Relaxed crystal structures

Ni3VTe4 (P-43m), relaxed in r2SCAN:
{"group": "P-43m", "cell": {"a": 5.711}, "sites": [["Ni", "3c", 0, 0.5, 0.5], ["V", "1b", 0.5, 0.5, 0.5], ["Te", "4e", 0.2415, 0.2415, 0.2415]]}

Ni3PdTe4 (P-3m1), relaxed in r2SCAN:
{"group": "P-3m1", "cell": {"a": 4.036, "c": 10.852}, "sites": [["Pd", "1a", 0, 0, 0], ["Ni", "2c", 0, 0, 0.259], ["Ni", "1b", 0, 0, 0.5], ["Te", "2d", "1/3", "2/3", 0.1409], ["Te", "2d", "2/3", "1/3", 0.3795]]}

Ni3PdS4 (P42/m), relaxed in r2SCAN:
{"group": "P4_2/m", "cell": {"a": 6.185, "c": 6.33}, "sites": [["Pd", "2c", 0, 0.5, 0], ["Ni", "2e", 0, 0, 0.25], ["Ni", "4j", 0.4755, 0.2573, 0], ["S", "8k", 0.2042, 0.2972, 0.2337]]}

NiS (P63/mmc), no spin, relaxed in r2SCAN:
{"group": "P6_3/mmc", "cell": {"a": 3.415, "c": 5.215}, "sites": [["Ni", "2a", 0, 0, 0], ["S", "2c", "1/3", "2/3", 0.25]]}

NiH (Fm-3m), relaxed in r2SCAN:
{"group": "Fm-3m", "cell": {"a": 3.68}, "sites": [["Ni", "4a", 0, 0, 0], ["H", "4b", 0.5, 0.5, 0.5]]}

MgNi3H4 (Pm-3m), relaxed in r2SCAN:
{"group": "Pm-3m", "cell": {"a": 3.799}, "sites": [["Mg", "1a", 0, 0, 0], ["Ni", "3c", 0, 0.5, 0.5], ["H", "1b", 0.5, 0.5, 0.5], ["H", "3d", 0.5, 0, 0]]}

ZrNi3H4 (Pmn21), relaxed in r2SCAN:
{"group": "Pmn2_1", "cell": {"a": 6.042, "b": 4.646, "c": 4.568}, "sites": [["Zr", "2a", 0, 0.8193, 0], ["Ni", "2a", 0, 0.1749, 0.4957], ["Ni", "4b", 0.2461, 0.3193, -0.0108], ["H", "2a", 0, 0.8226, 0.5011], ["H", "2a", 0, 0.2538, 0.8533], ["H", "4b", 0.2029, 0.3625, 0.3409]]}

ZrNi3H4 (P63mc), relaxed in r2SCAN:
{"group": "P6_3mc", "cell": {"a": 5.773, "c": 4.489}, "sites": [["Zr", "2b", "1/3", "2/3", 0], ["Ni", "6c", 0.8324, 0.1676, -0.0107], ["H", "2b", "1/3", "2/3", 0.4985], ["H", "6c", 0.8628, 0.1372, 0.3552]]}

HfNi3H4 (Pmn21), relaxed in r2SCAN:
{"group": "Pmn2_1", "cell": {"a": 5.913, "b": 4.684, "c": 4.568}, "sites": [["Hf", "2a", 0, 0.8231, 0], ["Ni", "2a", 0, 0.1665, 0.4851], ["Ni", "4b", 0.2416, 0.3204, -0.0105], ["H", "2a", 0, 0.8172, 0.502], ["H", "2a", 0, 0.2365, 0.8405], ["H", "4b", 0.2072, 0.3638, 0.3426]]}

HfNi3H4 (P63mc), relaxed in r2SCAN:
{"group": "P6_3mc", "cell": {"a": 5.738, "c": 4.468}, "sites": [["Hf", "2b", "1/3", "2/3", 0], ["Ni", "6c", 0.8314, 0.1686, -0.0104], ["H", "2b", "1/3", "2/3", 0.4997], ["H", "6c", 0.8616, 0.1384, 0.3571]]}

HfNi3H4 (R3m), relaxed in r2SCAN:
{"group": "R3m", "cell": {"a": 5.721, "c": 33.796}, "sites": [["Hf", "3a", 0, 0, 0], ["Hf", "3a", 0, 0, 0.1334], ["Hf", "3a", 0, 0, 0.2646], ["Hf", "3a", 0, 0, 0.7343], ["Hf", "3a", 0, 0, 0.8671], ["Ni", "9b", 0.4992, 0.5008, 0.0002], ["Ni", "9b", 0.5011, 0.4989, 0.1319], ["Ni", "9b", 0.5023, 0.4977, 0.2651], ["Ni", "9b", 0.4971, 0.5029, 0.7317], ["Ni", "9b", 0.4987, 0.5013, 0.8649], ["H", "3a", 0, 0, 0.0674], ["H", "3a", 0, 0, 0.199], ["H", "3a", 0, 0, 0.3234], ["H", "3a", 0, 0, 0.801], ["H", "3a", 0, 0, 0.9337], ["H", "9b", 0.4721, 0.5279, 0.048], ["H", "9b", 0.4727, 0.5273, 0.1805], ["H", "9b", 0.4706, 0.5294, 0.3143], ["H", "9b", 0.5276, 0.4724, 0.7801], ["H", "9b", 0.529, 0.471, 0.9138]]}

HfNi3H4 (I-42m), relaxed in r2SCAN:
{"group": "I-42m", "cell": {"a": 4.632, "c": 5.693}, "sites": [["Hf", "2a", 0, 0, 0], ["Ni", "2b", 0, 0, 0.5], ["Ni", "4d", 0, 0.5, 0.25], ["H", "8i", 0.3072, 0.3072, 0.1917]]}

HfNi3H4 (Pmc21), relaxed in r2SCAN:
{"group": "Pmc2_1", "cell": {"a": 6.516, "b": 4.342, "c": 8.641}, "sites": [["Hf", "2a", 0, 0.4733, 0], ["Hf", "2b", 0.5, 0.0348, 0.2566], ["Ni", "2b", 0.5, 0.466, -0.0047], ["Ni", "4c", 0.2499, -0.032, 0.0105], ["Ni", "2a", 0, 0.0312, 0.2574], ["Ni", "4c", 0.2521, 0.5583, 0.2463], ["H", "2a", 0, 0.6483, 0.2511], ["H", "2b", 0.5, 0.5349, 0.1863], ["H", "4c", 0.1888, 0.2097, 0.1577], ["H", "2b", 0.5, -0.086, 0.5065], ["H", "2a", 0, 1.0367, 0.4491], ["H", "4c", 0.3061, 0.3521, 0.4066]]}

HfNi3H4 (Pmn21), relaxed in r2SCAN:
{"group": "Pmn2_1", "cell": {"a": 6.588, "b": 4.316, "c": 4.298}, "sites": [["Hf", "2a", 0, 0.7426, 0], ["Ni", "2a", 0, 0.2468, 0.497], ["Ni", "4b", 0.2486, 0.2237, 0.0006], ["H", "2a", 0, 0.8619, 0.5022], ["H", "2a", 0, 0.2429, 0.8847], ["H", "4b", 0.1885, 0.44, 0.312]]}
